Relaxed structures: MoV on amorphous ZrO2

The learned potential PET-MAD made the oxide and the electrode by melting and quenching. DFT then relaxed the atoms toward forces of 0.1 eV/Å.

A periodic stack of oxide and electrode (Mo42O84V41Zr42), relaxed in r2SCAN:
209
Lattice="10.5 0 0 0 10.5 0 0 0 25.3103" pbc="T T T"
Zr 5.069 0.807 0.048
Zr 2.44 8.137 0.057
Zr 9.912 0.361 0.289
Zr 2.295 2.73 0.312
Zr 7.724 3.014 0.674
Zr 10.078 5.732 0.657
O 1.076 9.612 0.66
O 3.494 4.277 0.814
O 1.261 6.778 1.08
O 3.909 6.772 1.056
O 6.197 9.753 1.182
O 0.97 4.157 1.295
O 6.539 7.185 1.307
O 3.534 9.348 1.333
O 3.514 1.479 1.445
O 0.872 1.575 1.47
O 6.143 4.48 1.617
O 6.248 1.821 1.769
O 8.869 4.397 1.811
O 8.873 9.575 1.774
O 8.82 1.669 1.971
Zr 2.517 5.484 2.227
O 9.373 6.798 2.23
Zr 4.97 8.17 2.293
Zr 2.183 0.115 2.382
Zr 7.346 0.212 2.675
Zr 7.492 5.909 2.745
Zr 0.017 2.819 2.969
Zr 5.655 3.188 3.227
Zr 9.626 8.429 3.4
O 0.929 9.317 3.405
O 3.106 7.184 3.458
O 3.947 4.596 3.558
O 5.725 6.822 3.633
O 5.822 9.545 3.7
O 1.2 4.531 3.798
O 1.6 1.873 3.89
O 4.246 2.106 4.104
O 6.992 4.365 4.14
O 3.185 10.023 4.123
O 8.116 7.214 4.235
O 6.7 1.509 4.348
O 8.377 9.841 4.359
O 9.67 1.936 4.681
Zr 2.879 3.399 5.019
Zr 2.147 8.395 5.026
Zr 4.393 6.153 5.093
O 0.176 7.474 5.054
Zr 4.702 0.408 5.183
Zr 6.702 8.241 5.247
O 4.477 8.268 5.601
O 2.422 6.172 5.745
Zr 8.164 0.912 5.8
Zr 0.328 5.531 5.824
Zr 0.896 1.306 5.983
O 4.613 4.214 6.024
O 3.011 1.524 6.088
O 6.241 6.304 6.054
O 1.132 3.542 6.212
O 8.891 4.915 6.17
O 0.883 9.719 6.178
O 6.448 10.159 6.288
Zr 6.915 4.311 6.384
V 9.992 8.245 7.041
O 7.096 2.309 7.123
O 9.691 1.326 7.255
V 2.624 6.367 7.672
Mo 4.148 8.311 7.674
V 8.759 5.956 7.777
V 6.37 6.681 7.947
V 6.076 0.663 7.995
Mo 3.563 1.129 8.025
Mo 7.343 8.88 7.951
Mo 1.954 9.415 8.039
V 1.489 3.939 8.103
Mo 4.263 4.577 8.155
V 9.124 10.371 8.429
V 0.437 6.748 8.689
Mo 0.708 1.548 8.87
Mo 8.706 2.629 8.887
Mo 6.017 2.93 9.004
V 4.785 9.642 9.631
V 3.261 2.794 9.742
V 8.703 7.529 9.711
V 6.959 5.304 9.87
Mo 4.537 6.796 9.929
Mo 0.088 9.262 9.958
Mo 9.581 4.74 10.122
V 2.41 7.998 10.111
Mo 2.115 5.184 10.211
Mo 7.496 0.101 10.278
Mo 2.322 0.453 10.711
V 0.748 3.016 10.769
Mo 5.061 1.284 10.953
V 6.713 7.885 11.024
V 7.475 3.079 11.069
V 9.738 0.885 11.215
Mo 4.851 4.417 11.281
V 0.193 6.927 11.333
V 4.157 8.843 11.852
V 8.93 8.861 11.976
Mo 2.963 3.086 12.297
Mo 8.544 6.065 12.331
Mo 2.689 6.455 12.31
V 1.308 9.235 12.358
V 0.744 4.888 12.673
Mo 9.344 3.389 12.844
V 5.496 6.658 12.753
Mo 1.071 1.464 12.938
V 6.408 9.853 12.879
Mo 7.774 1.33 12.969
Mo 3.633 0.245 13.298
Mo 5.353 2.477 13.304
V 6.789 4.445 13.303
V 9.607 10.009 13.777
V 0.21 7.599 14.037
Mo 3.008 8.079 14.142
Mo 3.961 5 14.208
V 8.085 7.817 14.205
V 1.287 3.574 14.69
Mo 5.548 8.507 14.696
V 1.424 10.181 14.873
V 3.148 2.037 15.03
Mo 9.412 4.874 14.97
Mo 10.073 1.575 15.095
Mo 7.643 2.711 15.247
Mo 5.449 0.88 15.315
Mo 6.937 5.853 15.251
Mo 1.59 5.828 15.414
Mo 7.64 10.316 15.659
V 5.304 3.696 15.996
V 3.379 9.825 16.101
Mo 4.245 6.781 16.266
Mo 9.888 9.233 16.337
V 9.658 6.72 16.593
Mo 1.752 8.102 16.706
Mo 2.946 4.14 16.978
Mo 7.309 7.8 16.958
V 1.487 1.346 17.1
V 0.44 3.53 17.098
V 9.332 1.387 17.34
V 5.463 9.646 17.267
Mo 7.699 3.872 17.365
V 3.997 1.645 17.519
V 6.649 1.654 17.699
Mo 5.635 5.709 17.869
V 8.162 10.098 18.309
O 9.924 6.578 18.496
O 0.119 2.151 18.632
O 2.624 0.953 18.772
O 1.538 4.607 18.814
O 2.002 7.648 18.776
Mo 5.093 3.327 18.878
O 7.11 6.733 18.971
Zr 10.426 8.501 19.111
O 8.688 4.18 19.246
O 5.058 9.759 19.207
Zr 3.025 9.379 19.337
O 7.177 0.785 19.497
Zr 1.939 2.722 19.763
Zr 3.082 6.009 19.768
Zr 6.628 8.51 19.783
Zr 8.731 2.189 19.921
O 5.03 5.339 19.88
Zr 10.327 5.292 19.98
O 8.65 9.083 20.148
Zr 7.094 5.104 20.301
O 1.212 9.664 20.318
O 3.935 2.459 20.463
Zr 5.391 0.929 20.584
O 6.73 3.012 20.715
O 3.945 7.691 20.777
O 0.136 3.488 20.987
O 1.199 6.404 21.052
O 8.848 6.031 21.185
O 2.789 4.455 21.399
O 3.647 10.24 21.393
O 6.267 9.65 21.561
O 9.201 1.084 21.715
O 1.72 1.691 21.737
O 6.563 5.303 22.22
Zr 8.686 9.579 22.293
Zr 1.585 10.184 22.297
O 5.285 1.769 22.451
Zr 3.453 2.734 22.518
O 10.47 8.937 22.534
Zr 4.645 8.69 22.552
O 8.572 3.624 22.67
Zr 1.626 5.471 22.83
Zr 10.275 2.483 22.902
Zr 6.557 3.316 22.915
O 7.692 7.899 22.912
Zr 8.322 5.906 23.195
O 4.654 4.104 23.645
O 2.81 9.088 23.56
O 1.676 3.49 23.703
O 0.528 0.751 23.849
O 10.326 5.444 23.846
O 2.719 6.522 23.982
O 5.478 7.205 24.124
O 5.47 9.785 24.11
O 3.426 1.578 24.278
O 8.438 9.99 24.39
O 6.523 2.044 24.629
O 7.164 4.645 24.616
O 9.363 2.362 24.865
Zr 7.1 8.408 24.949
O 8.602 6.892 25.038
Zr 5.115 5.441 25.148

A periodic stack of oxide and electrode (Mo42O84V41Zr42), relaxed in r2SCAN:
209
Lattice="10.5 0 0 0 10.5 0 0 0 26.143" pbc="T T T"
Zr 6.393 8.414 0.144
Zr 7.826 1.729 0.342
O 10.362 5.294 0.433
Zr 3.823 10.431 0.393
Zr 3.433 3.296 0.585
O 7.086 10.295 0.806
O 7.048 3.721 0.952
Zr 9.537 6.859 1.144
O 1.57 2.702 1.212
O 5.649 6.67 1.202
O 9.465 2.787 1.297
O 1.925 10.337 1.261
O 4.718 9.004 1.508
O 2.362 7.532 1.591
O 9.912 0.277 1.694
O 4.337 1.514 1.691
O 3.881 4.702 1.941
O 7.923 8.132 2.129
Zr 4.056 7.106 2.467
O 7.45 1.618 2.559
Zr 8.169 10.067 2.587
O 8.534 5.692 2.657
Zr 1.504 8.973 2.727
Zr 0.624 1.919 2.79
Zr 8.12 3.674 2.786
O 10.395 7.75 2.952
Zr 5.378 1.097 3.485
O 9.892 3.161 3.785
O 6.418 9.879 3.784
O 0.893 0.18 3.91
O 5.496 3.142 3.855
Zr 3.653 4.246 3.918
O 2.443 5.847 3.935
O 3.115 8.613 3.882
O 2.198 2.804 4.018
O 5.029 6.101 4.148
Zr 8.701 7.201 4.074
O 8.898 9.528 4.487
O 7.782 4.204 4.792
O 4.085 0.577 4.883
O 9.941 6.035 5.133
O 6.789 1.36 5.428
Zr 1.485 6.45 5.563
O 7.393 7.58 5.612
Zr 6.288 3.257 5.82
Zr 9.651 3.977 5.798
Zr 3.305 9.444 5.843
Zr 7.122 9.899 5.824
Zr 10.47 10.322 5.829
O 1.065 8.485 5.915
O 4.018 3.602 5.979
Zr 5.481 6.831 6.013
O 10.322 1.966 6.117
O 1.243 4.451 6.241
O 3.427 7.215 6.15
Zr 2.238 2.519 6.302
O 1.934 0.439 6.392
O 5.3 9.001 6.355
O 5.947 5.06 6.94
O 8.901 9.387 6.939
O 8.225 3.328 7.235
V 7.941 7.94 7.83
V 9.602 1.899 8.008
Mo 4.477 3.852 8.074
Mo 0.933 8.132 8.076
V 1.149 4.932 8.205
Mo 3.247 6.915 8.239
Mo 1.551 0.325 8.443
V 5.661 8.858 8.394
V 9.379 4.142 8.744
V 9.398 9.984 8.744
Mo 4.582 1.038 8.756
Mo 6.883 3.089 8.823
Mo 6.161 5.998 8.884
Mo 2.099 2.763 9.23
Mo 9.749 6.83 9.211
Mo 3.219 9.064 9.41
V 7.171 0.575 9.529
Mo 3.398 4.895 10.101
V 7.655 8.429 10.244
Mo 0.023 1.635 10.332
V 8.022 5.621 10.421
V 4.932 2.344 10.535
Mo 1.711 6.821 10.628
Mo 4.746 7.425 10.608
V 2.743 0.746 10.709
V 8.157 2.914 10.747
Mo 0.547 9.227 10.716
Mo 0.118 4.577 10.909
V 5.771 4.6 11.281
V 5.642 9.873 11.26
V 8.942 0.07 11.603
V 9.528 7.209 11.942
Mo 2.264 3.119 12.141
V 2.764 9.032 12.079
V 6.683 7.116 12.201
V 6.988 1.56 12.427
Mo 3.652 5.995 12.623
Mo 4.102 0.811 12.695
V 1.091 0.841 12.804
Mo 9.734 2.686 12.833
Mo 8.048 4.606 12.893
Mo 7.696 9.221 13.219
Mo 0.573 5.053 13.312
Mo 5.195 3.25 13.364
Mo 1.608 7.319 13.49
Mo 4.702 8.5 13.525
Mo 0.029 9.274 13.688
Mo 5.776 5.806 14.038
Mo 9.031 6.783 14.176
V 9.137 0.771 14.335
V 5.672 0.342 14.474
V 3.031 1.884 14.534
Mo 2.791 9.732 14.745
V 7.35 2.375 14.865
Mo 0.846 2.865 14.949
Mo 3.279 4.53 14.87
V 6.662 8.041 15.158
V 9.247 3.879 15.514
V 3.549 7.075 15.514
V 1.021 5.623 15.788
V 0.956 0.496 15.863
Mo 6.834 4.671 15.938
Mo 8.997 9.248 16.041
V 5.155 2.61 16.144
V 0.957 8.229 16.115
V 8.898 6.489 16.481
Mo 6.75 0.223 16.719
V 3.699 0.682 16.665
V 4.765 9.021 16.662
Mo 9.488 1.551 16.857
V 2.603 3.271 16.859
Mo 5.685 6.653 16.948
Mo 0.019 4.122 17.589
Mo 2.533 5.961 17.554
V 7.536 2.715 17.688
V 4.743 4.363 17.796
V 7.479 8.142 17.846
Mo 2.252 9.525 17.931
Mo 0.012 7.457 18.138
Mo 8.196 5.234 18.24
V 10.21 10.031 18.179
V 1.81 1.67 18.558
V 4.551 1.808 18.551
O 1.552 6.637 19.355
Zr 7.115 0.084 19.475
O 5.002 3.554 19.52
O 0.869 3.171 19.62
O 3.336 8.789 19.567
O 7.607 2.166 19.661
O 7.215 8.543 19.691
O 9.178 6.455 19.851
O 9.28 10.451 19.881
Zr 9.671 2.111 20.024
O 5.282 0.637 20.071
O 3.047 1.957 20.088
Zr 0.204 5.123 20.149
Zr 6.699 3.695 20.67
Zr 3.481 10.491 20.711
Zr 2.952 7.202 20.773
Zr 3.379 3.863 20.914
O 4.367 5.832 20.948
O 9.255 3.915 21.179
Zr 7.88 7.309 21.173
O 1.855 5.2 21.474
Zr 0.062 9.84 21.461
O 7.066 5.433 21.579
O 1.315 8.16 21.671
O 9.806 1.238 22.04
O 1.889 0.214 22.127
O 5.071 3.802 22.125
O 9.042 8.678 22.091
O 7.061 0.049 22.211
O 6.164 7.755 22.242
O 3.847 8.927 22.193
O 7.326 2.704 22.503
O 4.457 0.959 22.88
O 2.743 3.231 22.887
Zr 5.404 6.025 22.935
O 8.822 6.383 23.053
Zr 8.606 4.358 23.154
O 3.317 6.626 23.218
Zr 5.668 9.546 23.2
Zr 8.299 1.071 23.406
Zr 2.116 8.441 23.535
Zr 2.442 1.395 23.674
Zr 1.836 5.194 23.68
O 0.063 4.324 23.766
O 0.168 9.508 23.779
Zr 5.341 2.685 23.86
O 6.718 4.689 24.037
O 0.902 6.965 24.156
Zr 9.234 7.983 24.174
O 7.463 8.975 24.422
O 6.626 1.503 24.787
O 8.771 3.008 24.816
O 5.569 6.908 24.771
O 0.91 1.667 24.932
O 2.402 9.947 24.93
O 5.03 9.555 25.131
O 9.053 0.559 25.28
O 3.795 1.74 25.266
O 4.776 4.08 25.344
O 2.138 4.254 25.42
Zr 0.134 3.493 25.809
O 8.001 6.766 25.888
Zr 0.369 10.35 25.853
Zr 6.343 5.322 26.002
O 10.122 8.447 26.12

A periodic stack of oxide and electrode (Mo42O84V41Zr42), relaxed in r2SCAN:
209
Lattice="10.5 0 0 0 10.5 0 0 0 26.1345" pbc="T T T"
O 4.154 3.113 0
O 4.928 10.162 0.024
Zr 1.859 5.563 0.133
Zr 8.483 9.335 0.05
Zr 8.084 2.526 0.243
Zr 3.93 8.469 0.182
O 0.896 0.744 0.385
Zr 2.283 2.23 0.692
O 6.245 1.677 0.809
O 5.049 6.763 0.827
O 8.775 0.686 0.886
O 6.75 4.337 1.006
O 2.566 7.183 1.268
O 8.187 6.697 1.43
O 6.924 9.081 1.359
O 2.195 4.119 1.549
O 0.33 6.044 1.624
O 3.821 1.312 1.847
Zr 5.137 3.468 1.781
O 9.674 8.998 1.815
Zr 9.145 4.98 2.096
Zr 5.702 0.116 2.179
Zr 10.326 0.549 2.227
O 8.928 2.852 2.164
O 4.257 9.034 2.331
O 1.413 1.927 2.664
Zr 0.832 7.736 2.687
O 4.19 4.892 2.92
O 1.407 9.743 2.882
Zr 4.25 6.938 2.962
Zr 7.903 8.168 3.005
O 6.036 2.408 3.201
O 6.316 6.902 3.238
Zr 2.889 0.574 3.576
Zr 1.984 3.961 3.618
O 7.233 10.072 3.56
O 10.465 4.164 3.659
O 7.859 4.727 3.826
O 2.294 6.964 3.887
O 9.702 7.429 3.912
O 9.763 1.031 4.12
O 3.348 2.572 4.199
O 4.787 0.347 4.306
Zr 8.778 2.877 4.302
Zr 5.299 2.469 5.103
Zr 6.65 5.986 5.077
O 4.608 6.827 5.057
O 7.452 8.04 5.223
O 7.27 1.724 5.419
O 1.952 0.412 5.479
O 2.272 4.749 5.476
Zr 7.064 10.163 5.594
O 5.722 4.33 5.814
O 9.957 2.784 6.008
Zr 2.805 6.674 6.002
O 9.1 9.864 6.127
Zr 0.092 0.837 6.197
O 8.434 5.783 6.245
O 0.901 7.565 6.202
Zr 9.376 7.607 6.179
O 4.031 2.129 6.712
O 5.456 10.179 6.785
Zr 3.382 0.109 7.019
O 3.117 8.47 7.128
Mo 2.644 3.717 7.27
Mo 10.025 3.51 7.866
Mo 5.488 5.06 7.93
V 1.147 8.374 7.979
Mo 8.299 5.329 8.202
Mo 9.412 9.657 8.248
Mo 4.732 2.656 8.646
Mo 5.873 10.47 8.762
V 3.311 5.216 8.96
Mo 6.345 7.298 8.962
V 3.668 8.468 9.026
V 0.657 5.464 9.112
Mo 7.778 2.454 9.236
Mo 1.771 2.812 9.3
V 1.605 10.355 9.275
V 9.974 1.356 9.42
Mo 9.414 7.344 9.489
V 3.87 0.68 10.024
V 6.369 4.436 10.093
V 7.939 9.972 10.158
Mo 1.847 7.348 10.298
Mo 9.349 4.347 10.619
Mo 4.571 6.57 10.785
V 5.631 9.226 10.88
Mo 6.08 1.594 11.039
Mo 7.411 6.58 11.042
Mo 0.081 9.477 10.97
Mo 4.098 3.26 11.214
V 1.999 4.6 11.239
V 1.813 1.456 11.321
V 3.067 9.105 11.519
V 9.052 1.178 11.699
V 10.396 6.308 11.834
Mo 7.479 3.408 12.262
Mo 8.609 8.472 12.342
Mo 0.191 3.163 12.47
V 4.212 0.605 12.68
V 5.359 4.968 12.895
Mo 7.158 0.16 13.012
Mo 3.18 6.398 12.95
V 5.62 8.013 12.955
Mo 1.149 8.232 13.072
V 2.906 3.201 13.348
Mo 1.137 0.54 13.407
Mo 7.484 6.251 13.595
V 1.219 5.334 13.846
Mo 5.547 2.304 14.034
V 9.319 4.705 14.003
V 8.959 2.119 14.112
V 3.334 8.973 14.075
V 9.487 9.963 14.304
V 9.899 7.264 14.492
V 5.421 9.977 14.746
Mo 3.123 1.132 15.035
V 6.802 4.107 15.08
Mo 7.598 8.627 15.139
Mo 1.036 3.138 15.178
Mo 3.757 4.888 15.325
Mo 5.188 7.133 15.421
V 2.193 7.18 15.594
V 1.097 9.543 15.589
Mo 7.318 1.244 15.829
V 8.138 5.996 16.063
Mo 10.392 1.139 16.216
V 9.245 3.455 16.309
Mo 0.421 5.512 16.384
V 3.398 9.436 16.525
V 4.925 0.946 16.832
Mo 4.973 3.304 16.844
V 9.889 8.05 16.888
V 5.949 9.367 17.173
Mo 8.634 10.162 17.386
Mo 2.51 1.775 17.474
V 5.946 5.523 17.492
V 7.476 3.86 17.761
V 2.502 4.609 17.779
Mo 4.16 7.397 17.782
V 7.545 7.796 18.015
Mo 1.631 7.722 18.053
V 0.656 3.169 18.162
Mo 9.277 5.671 18.273
Mo 1.157 10.134 18.317
V 3.577 10.207 18.95
Zr 6.395 1.215 19.144
O 8.193 0.212 19.288
O 7.647 2.832 19.323
O 5.42 6.446 19.301
O 2.873 4.84 19.714
Zr 4.874 4.5 19.948
O 1.298 7.075 19.966
O 7.643 8.109 20.016
O 0.388 3.136 20.137
O 5.038 2.518 20.177
Zr 5.511 8.279 20.311
O 0.497 10.112 20.282
O 5.334 10.347 20.339
O 9.58 5.325 20.479
Zr 8.785 3.366 20.815
Zr 1.19 5.203 20.795
Zr 9.017 9.723 20.795
O 2.9 0.137 20.952
Zr 2.016 8.614 21.116
Zr 1.154 1.446 21.194
O 7.02 4.782 21.177
Zr 8.139 6.574 21.492
O 9.451 1.369 21.552
O 3.914 8.039 21.619
O 2.801 2.606 21.665
O 9.722 7.957 21.671
Zr 4.503 1.311 21.755
O 6.71 2.006 21.981
O 4.556 5.024 22.041
O 6.41 7.526 22.23
O 7.823 9.921 22.403
O 1.831 6.784 22.456
O 0.919 4.242 22.703
O 1.159 9.342 22.832
O 8.512 3.578 22.863
Zr 6.256 3.943 23.007
Zr 3.912 6.555 23.149
O 1.137 1.526 23.222
O 9.126 6.095 23.245
Zr 8.131 1.36 23.301
O 5.084 0.126 23.382
O 4.553 2.729 23.422
Zr 0.118 7.576 23.558
Zr 2.505 3.193 23.674
Zr 6.367 9.014 23.714
Zr 9.937 4.299 24.262
O 6.24 5.368 24.345
O 3.075 5.339 24.547
O 4.76 7.868 24.459
O 6.811 2.581 24.595
Zr 1.278 10.458 24.62
O 7.398 0.031 24.819
O 9.376 2.186 24.774
O 10.064 9.124 24.842
O 2.911 1.336 24.954
O 0.443 6.136 24.976
O 7.464 7.885 25.057
Zr 5.093 1.437 25.16
O 2.325 8.883 25.235
O 1.258 3.568 25.345
O 9.03 4.451 26.111
Zr 6.736 6.204 26.127

A periodic stack of oxide and electrode (Mo42O84V41Zr42), relaxed in r2SCAN:
209
Lattice="10.5 0 0 0 10.5 0 0 0 25.9151" pbc="T T T"
Zr 10.046 3.607 0.319
Zr 8.909 8.556 0.293
Zr 7.123 5.342 0.367
Zr 3.691 6.918 0.517
O 2.601 10.37 0.47
O 8.67 1.901 0.64
O 4.867 8.646 0.618
O 1.276 2.235 0.7
Zr 6.5 1.972 1.024
O 1.836 7.653 0.954
O 10.483 9.975 1.052
O 1.038 4.689 1.15
O 5.322 5.907 1.182
O 7.448 7.335 1.177
O 8.769 4.803 1.486
O 5.328 0.484 1.73
O 6.469 3.838 1.774
O 9.84 7.448 1.83
O 3.425 3.537 1.906
O 7.949 9.769 1.872
Zr 1.782 9.352 2.108
Zr 5.985 9.162 2.307
Zr 9.37 0.8 2.43
Zr 0.877 6.194 2.449
O 3.256 6.359 2.595
O 10.054 2.823 2.683
Zr 1.748 2.827 2.774
Zr 4.87 4.819 2.93
O 7.514 1.831 2.979
O 0.945 0.564 3.152
Zr 8.245 6.994 3.208
O 3.61 9.3 3.211
Zr 8.186 3.813 3.251
O 7.029 5.426 3.599
O 1.36 7.95 3.604
O 6.303 7.828 3.74
O 1.596 4.525 3.825
O 9.765 5.629 3.809
O 5.261 3.196 4.072
O 6.026 10.297 4.3
O 9.155 0.709 4.474
O 2.712 1.896 4.465
Zr 3.183 7.28 4.519
Zr 3.955 0.182 4.806
O 4.205 5.506 4.797
O 8.544 8.093 4.904
Zr 7.166 1.341 5.106
Zr 0.623 0.826 5.277
O 7.902 3.285 5.278
O 4.476 8.499 5.627
Zr 0.663 4.687 5.694
Zr 4.222 3.519 5.773
O 1.577 6.683 5.762
Zr 6.666 8.566 5.844
O 2.307 10.024 5.85
O 0.225 2.687 5.882
O 5.056 1.547 6.04
Zr 10.179 7.692 6.173
O 10.239 9.762 6.318
O 9.464 5.66 6.388
O 2.488 4.267 6.571
O 7.429 10.458 6.603
O 6.933 6.67 6.844
Zr 7.667 4.624 6.906
O 5.58 4.335 7.031
V 3.623 8.899 7.312
V 1.093 9.905 7.745
Mo 4.188 0.714 7.822
Mo 1.992 7.211 7.832
V 8.844 9.794 7.813
V 0.121 2.472 7.901
V 5.613 6.066 8.272
V 2.513 4.255 8.431
Mo 10.114 5.612 8.473
V 7.838 7.419 8.459
Mo 6.979 0.805 8.902
Mo 5.007 3.352 8.929
Mo 5.587 9.046 9.135
Mo 2.188 1.803 9.167
V 0.019 8.25 9.225
Mo 8.274 2.833 9.258
V 3.946 7.247 9.486
Mo 10.205 0.624 9.625
V 2.501 9.429 9.798
Mo 7.456 5.072 9.939
Mo 0.194 3.793 10.06
V 1.695 6.174 10.127
Mo 4.473 0.953 10.243
V 8.28 9.241 10.206
Mo 4.763 5.141 10.76
Mo 9.427 6.514 10.842
Mo 6.299 7.293 10.998
V 6.171 2.91 11.189
Mo 3.013 3.224 11.236
V 8.35 1.421 11.482
Mo 4.264 9.036 11.747
Mo 0.626 1.998 11.849
Mo 6.505 10.396 11.761
V 2.247 0.235 11.957
V 3.117 6.734 12.022
V 9.989 9.959 12.01
Mo 8.908 3.818 12.213
Mo 1.002 8.002 12.237
Mo 1.232 4.847 12.31
V 8.338 8.036 12.492
Mo 4.399 1.362 12.939
Mo 6.914 5.302 12.863
Mo 4.224 4.131 13.445
Mo 9.672 5.962 13.484
Mo 6.664 2.485 13.56
V 4.858 6.546 13.671
Mo 6.375 8.463 13.775
V 8.072 10.43 13.909
V 9.486 1.804 13.96
Mo 2.244 2.346 14.025
Mo 3.049 8.846 14.015
Mo 0.753 10.454 14.114
Mo 1.931 6.114 14.394
V 0.329 3.746 14.548
V 9.489 8.208 14.586
V 5.528 0.215 14.848
V 8.472 3.978 15.157
V 7.545 6.632 15.251
Mo 5.91 4.61 15.535
V 4.649 2.488 15.741
Mo 2.921 0.382 15.776
V 4.894 8.462 15.793
Mo 7.269 1.632 15.915
Mo 1.159 8.35 15.861
V 10.099 5.829 15.963
Mo 9.363 10.291 16.11
V 3.67 6.63 16.157
Mo 0.386 1.965 16.34
Mo 2.416 4.308 16.269
V 7.224 9.173 16.32
V 9.199 7.617 17.248
V 2.687 2.223 17.426
Mo 6.036 7.054 17.45
V 3.077 9.014 17.407
V 5.226 0.167 17.546
V 10.256 4.024 17.593
V 7.712 4.935 17.615
V 4.59 4.919 17.651
V 1.257 6.711 17.676
Mo 0.709 10.296 17.859
Mo 6.213 2.883 18.101
V 7.643 0.232 18.193
V 8.677 2.317 18.216
O 10.202 7.408 18.773
O 4.178 9.59 19.007
O 2.921 2.265 19.343
O 0.297 4.316 19.417
O 7.89 5.621 19.382
O 4.111 5.297 19.497
O 5.759 7.299 19.492
Zr 2.313 4.224 19.644
Zr 3.614 7.479 19.673
Zr 2.458 0.297 19.808
O 1.898 6.375 19.752
O 5.932 3.195 20.112
O 7.788 10.337 20.069
O 8.84 2.367 20.206
Zr 6.058 5.299 20.305
Zr 6.032 9.216 20.376
Zr 9.833 0.477 20.49
Zr 9.119 4.497 20.608
Zr 0.494 7.687 20.582
O 2.238 8.892 20.922
Zr 6.867 1.61 21.007
O 5.35 0.383 21.18
O 1.072 1.272 21.295
O 10.003 9.167 21.509
O 9.774 6.344 21.555
O 4.536 8.194 21.622
O 2.372 4.05 21.718
O 7.387 4.703 21.796
O 7.145 8.333 21.996
O 4.981 5.632 22.213
O 10.04 3.927 22.364
O 8.466 0.557 22.478
O 1.671 6.868 22.702
Zr 1.147 2.747 22.776
O 6.789 2.346 22.9
Zr 2.83 8.676 22.925
Zr 8.756 9.048 23.123
Zr 3.173 5.38 23.317
Zr 6.135 4.194 23.406
Zr 10.364 5.777 23.483
Zr 5.798 7.789 23.477
O 4.228 3.702 23.831
O 1.459 9.751 23.831
O 4.524 9.583 23.856
O 1.378 4.434 24.13
O 2.26 1.818 24.24
O 3.811 7.239 24.169
Zr 8.118 1.544 24.303
O 10.179 2.184 24.425
O 6.419 6.001 24.444
O 9.732 7.623 24.353
O 7.284 8.581 24.585
O 9.282 10.232 24.799
O 9.252 4.984 24.948
Zr 0.85 0.514 25.23
O 7.043 3.455 25.19
O 6.611 0.663 25.291
O 3.25 5.254 25.473
Zr 4.525 0.042 25.625
Zr 2.993 3.249 25.673
O 4.575 2.092 25.91
